Relaxed structures from a DFT study of the L10 TiAl(101) / 7 atomic planes of Ta-terminated rock-salt TaN(111) / L10 TiAl(101) junction

They can include metastable forms and reference structures, such as a clean host or a free molecule. Learned potentials proposed many of the starting structures, and made any amorphous part.

One of the parted halves (40 Al and 40 Ti atoms), relaxed in r2SCAN with the first 32 atoms held:
80
Lattice="11.2349 0 0 -5.6174 9.8239 0 0 0 44" pbc="T T F"
Al 1.831 1.202 35.018
Al 4.64 1.202 35.018
Al 7.449 1.202 35.018
Al 10.257 1.202 35.018
Ti 0.427 3.658 35.018
Ti 3.235 3.658 35.018
Ti 6.044 3.658 35.018
Ti 8.853 3.658 35.018
Al -0.978 6.114 35.018
Al 1.831 6.114 35.018
Al 4.64 6.114 35.018
Al 7.449 6.114 35.018
Ti -2.382 8.57 35.018
Ti 0.427 8.57 35.018
Ti 3.235 8.57 35.018
Ti 6.044 8.57 35.018
Ti 0.427 2.061 37.333
Ti 3.235 2.061 37.333
Ti 6.044 2.061 37.333
Ti 8.853 2.061 37.333
Al -0.978 4.517 37.333
Al 1.831 4.517 37.333
Al 4.64 4.517 37.333
Al 7.449 4.517 37.333
Ti -2.382 6.973 37.333
Ti 0.427 6.973 37.333
Ti 3.235 6.973 37.333
Ti 6.044 6.973 37.333
Al -3.786 9.429 37.333
Al -0.978 9.429 37.333
Al 1.831 9.429 37.333
Al 4.64 9.429 37.333
Al 1.835 0.881 28.011
Al 4.644 0.881 28.011
Al 7.453 0.881 28.011
Al 10.262 0.881 28.011
Al -0.974 5.793 28.012
Al 1.835 5.793 28.011
Al 4.645 5.793 28.011
Al 7.453 5.793 28.011
Ti 0.431 3.361 28.146
Ti 3.24 3.361 28.145
Ti 6.049 3.361 28.146
Ti 8.857 3.36 28.145
Ti -2.377 8.273 28.146
Ti 0.431 8.273 28.146
Ti 3.24 8.272 28.146
Ti 6.049 8.273 28.146
Ti 0.429 1.882 30.381
Ti 3.239 1.883 30.381
Ti 6.047 1.882 30.381
Ti 8.856 1.883 30.382
Al -0.974 4.331 30.374
Al 1.835 4.33 30.374
Al 4.643 4.331 30.374
Al 7.452 4.331 30.374
Ti -2.379 6.795 30.381
Ti 0.43 6.794 30.381
Ti 3.238 6.794 30.38
Ti 6.047 6.794 30.381
Al -3.783 9.244 30.374
Al -0.974 9.243 30.374
Al 1.835 9.243 30.375
Al 4.643 9.243 30.374
Ti 0.429 0.318 32.698
Ti 3.237 0.316 32.697
Ti 6.046 0.317 32.698
Ti 8.855 0.318 32.698
Al -0.976 2.773 32.702
Al 1.833 2.773 32.702
Al 4.641 2.773 32.702
Al 7.45 2.773 32.702
Ti -2.38 5.228 32.698
Ti 0.429 5.229 32.698
Ti 3.237 5.228 32.697
Ti 6.046 5.229 32.697
Al -3.785 7.685 32.702
Al -0.976 7.685 32.702
Al 1.833 7.685 32.702
Al 4.641 7.685 32.702
